Relaxed surfaces of GaFeCo2 (Fm-3m)

Miller indices refer to the conventional cell with roughly a = 5.7 Å. A slab's termination, or an adsorbate's site, needn't be the most stable one. Unless it was free, the lattice is the bulk crystal's, which may come from another functional.

A (110) slab (12 Co, 6 Fe and 6 Ga atoms, net moment 33.5 μB), relaxed in r2SCAN:
24
Lattice="4.0103 0 0 0 5.6714 0 0 0 24.1656" pbc="T T F"
Ga 0 0 6.971
Co 2.005 1.409 7.069
Co 2.005 4.263 7.069
Fe 0 2.836 7.16
Fe 2.005 0 9.065
Co 0 1.409 9.059
Ga 2.005 2.836 9.083
Co 0 4.262 9.059
Ga 0 0 11.086
Co 2.005 1.415 11.077
Fe 0 2.836 11.081
Co 2.005 4.256 11.077
Fe 2.005 0 13.084
Co 0 1.421 13.088
Ga 2.005 2.836 13.08
Co 0 4.251 13.088
Ga 0 0 15.083
Co 2.005 1.427 15.107
Fe 0 2.836 15.101
Co 2.005 4.245 15.107
Fe 2.005 0 17.005
Co 0 1.427 17.097
Co 0 4.245 17.097
Ga 2.005 2.836 17.195

A (331) slab (32 Co, 16 Fe and 16 Ga atoms, net moment 91.9 μB), relaxed in r2SCAN:
64
Lattice="4.0103 0 0 0 17.4803 0 0 0 24.5488" pbc="T T F"
Fe 0 2.605 7.189
Co 2.005 1.295 7.504
Ga 2.005 8.568 7.569
Co 0 9.953 7.557
Ga 0 17.381 7.567
Co 0 7.363 8.096
Co 2.005 16.12 8.066
Fe 2.005 6.018 8.429
Fe 0 14.759 8.436
Co 0 4.631 8.647
Co 2.005 13.362 8.686
Ga 2.005 3.282 8.921
Ga 0 11.998 8.931
Co 2.005 10.551 9.185
Co 0 1.828 9.327
Fe 2.005 0.457 9.726
Fe 0 9.185 9.753
Co 2.005 7.815 10.01
Co 0 16.575 9.979
Ga 0 6.441 10.347
Ga 2.005 15.185 10.329
Co 2.005 5.054 10.625
Co 0 13.787 10.631
Fe 2.005 12.4 10.934
Fe 0 3.673 10.964
Co 2.005 2.313 11.277
Co 0 11.061 11.285
Ga 0 0.926 11.642
Ga 2.005 9.684 11.595
Co 0 8.292 11.978
Co 2.005 17.021 11.96
Fe 2.005 6.904 12.287
Fe 0 15.637 12.261
Co 0 5.519 12.588
Co 2.005 14.249 12.571
Ga 2.005 4.134 12.907
Ga 0 12.857 12.954
Co 0 2.748 13.272
Co 2.005 11.479 13.264
Fe 2.005 1.387 13.585
Fe 0 10.141 13.615
Co 0 0.007 13.924
Co 2.005 8.753 13.917
Ga 0 7.356 14.22
Ga 2.005 16.1 14.202
Co 0 14.725 14.539
Co 2.005 5.965 14.57
Fe 0 4.603 14.823
Fe 2.005 13.355 14.796
Co 2.005 3.232 15.222
Co 0 11.989 15.364
Ga 0 1.778 15.628
Ga 2.005 10.542 15.617
Co 2.005 0.429 15.902
Co 0 9.178 15.862
Fe 2.005 7.781 16.112
Fe 0 16.523 16.12
Co 0 6.42 16.483
Co 2.005 15.177 16.453
Co 0 3.765 17.044
Ga 2.005 5.159 16.982
Co 2.005 12.588 16.992
Ga 0 13.973 16.98
Fe 2.005 2.455 17.359

A (210) slab (36 Co, 18 Fe and 18 Ga atoms, net moment 104.2 μB), relaxed in r2SCAN:
72
Lattice="5.6714 0 0 0 12.6816 0 0 0 25.5534" pbc="T T F"
Ga 0 0.022 7.086
Fe 2.836 12.657 7.165
Co 1.408 10.805 7.691
Co 4.263 10.805 7.691
Co 1.506 4.684 7.817
Co 4.165 4.684 7.817
Ga 2.836 2.625 8.219
Ga 0 8.836 8.191
Fe 0 2.672 8.357
Fe 2.836 8.875 8.358
Co 1.432 0.704 8.91
Co 4.239 0.704 8.91
Co 1.402 6.91 8.865
Co 4.27 6.91 8.865
Fe 0 11.425 9.586
Ga 2.836 11.44 9.599
Ga 0 5.085 9.696
Fe 2.836 5.085 9.716
Co 1.417 3.168 10.232
Co 4.254 3.168 10.232
Co 1.415 9.496 10.165
Co 4.256 9.496 10.165
Ga 0 1.259 10.866
Fe 2.836 1.285 10.871
Fe 0 7.605 10.861
Ga 2.836 7.598 10.852
Co 1.417 12.046 11.481
Co 4.254 12.046 11.481
Co 1.416 5.725 11.566
Co 4.255 5.725 11.566
Ga 0 10.13 12.089
Fe 2.836 10.132 12.097
Fe 0 3.806 12.169
Ga 2.836 3.804 12.169
Co 1.414 1.902 12.777
Co 4.258 1.902 12.777
Co 1.418 8.243 12.777
Co 4.253 8.243 12.777
Ga 2.836 0.001 13.385
Fe 0 12.68 13.385
Ga 0 6.356 13.465
Fe 2.836 6.354 13.456
Co 1.416 10.761 13.987
Co 4.255 10.761 13.987
Co 1.417 4.44 14.072
Co 4.254 4.44 14.072
Ga 0 2.546 14.687
Fe 2.836 2.52 14.683
Fe 0 8.881 14.692
Ga 2.836 8.888 14.701
Co 1.417 0.637 15.321
Co 4.254 0.637 15.321
Co 1.415 6.99 15.388
Co 4.256 6.99 15.388
Fe 2.836 11.401 15.837
Ga 0 11.401 15.858
Ga 2.836 5.046 15.954
Fe 0 5.061 15.968
Co 1.432 3.1 16.643
Co 4.239 3.1 16.643
Co 1.402 9.577 16.688
Co 4.27 9.577 16.688
Fe 0 1.132 17.197
Fe 2.836 7.611 17.195
Ga 2.836 1.18 17.334
Ga 0 7.65 17.362
Co 1.506 11.802 17.736
Co 4.165 11.802 17.736
Co 1.408 5.681 17.862
Co 4.263 5.681 17.862
Fe 2.836 3.829 18.389
Ga 0 3.783 18.468

A (111) slab (16 Co, 8 Fe and 8 Ga atoms, net moment 44.5 μB), relaxed in r2SCAN with the first 10 atoms held:
32
Lattice="4.0103 0 0 0 6.946 0 0 0 27.2375" pbc="T T F"
Co 2.005 1.158 11.982
Co 0 4.631 11.982
Fe 0 0 12.8
Fe 2.005 3.473 12.8
Co 0 2.315 13.619
Co 2.005 5.788 13.619
Ga 2.005 1.158 14.437
Ga 0 4.631 14.437
Co 0 0 15.256
Co 2.005 3.473 15.256
Co 0 4.628 7.309
Ga 2.005 3.286 7.817
Ga 0 0.099 7.896
Co 2.005 5.703 8.613
Co 0 2.368 8.714
Fe 2.005 1.139 9.439
Fe 0 4.645 9.622
Co 0 0.016 10.343
Co 2.005 3.457 10.351
Ga 2.005 5.795 11.138
Ga 0 2.309 11.164
Fe 0 2.307 16.071
Fe 2.005 5.795 16.052
Co 2.005 1.141 16.922
Co 0 4.646 16.887
Ga 2.005 3.47 17.664
Ga 0 0.007 17.833
Co 2.005 5.762 18.522
Co 0 2.35 18.62
Fe 2.005 1.165 19.247
Fe 0 4.643 19.225
Co 2.005 3.489 20.08
